Relaxed crystal structures

ScRu3C (Pm-3m), relaxed in r2SCAN:
{"group": "Pm-3m", "cell": {"a": 4.056}, "sites": [["Sc", "1a", 0, 0, 0], ["Ru", "3c", 0, 0.5, 0.5], ["C", "1b", 0.5, 0.5, 0.5]]}

Ru3AlC (Pm-3m), relaxed in r2SCAN:
{"group": "Pm-3m", "cell": {"a": 3.989}, "sites": [["Al", "1a", 0, 0, 0], ["Ru", "3c", 0, 0.5, 0.5], ["C", "1b", 0.5, 0.5, 0.5]]}

V3AlC (Pm-3m), relaxed in PBEsol:
{"group": "Pm-3m", "cell": {"a": 3.947}, "sites": [["Al", "1a", 0, 0, 0], ["V", "3c", 0, 0.5, 0.5], ["C", "1b", 0.5, 0.5, 0.5]]}

Ti3SnC (Pm-3m), relaxed in PBEsol:
{"group": "Pm-3m", "cell": {"a": 4.196}, "sites": [["Sn", "1a", 0, 0, 0], ["Ti", "3c", 0, 0.5, 0.5], ["C", "1b", 0.5, 0.5, 0.5]]}

ScTc3C (Pm-3m), relaxed in PBEsol:
{"group": "Pm-3m", "cell": {"a": 4.091}, "sites": [["Sc", "1a", 0, 0, 0], ["Tc", "3c", 0, 0.5, 0.5], ["C", "1b", 0.5, 0.5, 0.5]]}

ScIr3C (Pm-3m), relaxed in r2SCAN:
{"group": "Pm-3m", "cell": {"a": 4.109}, "sites": [["Sc", "1a", 0, 0, 0], ["Ir", "3c", 0, 0.5, 0.5], ["C", "1b", 0.5, 0.5, 0.5]]}
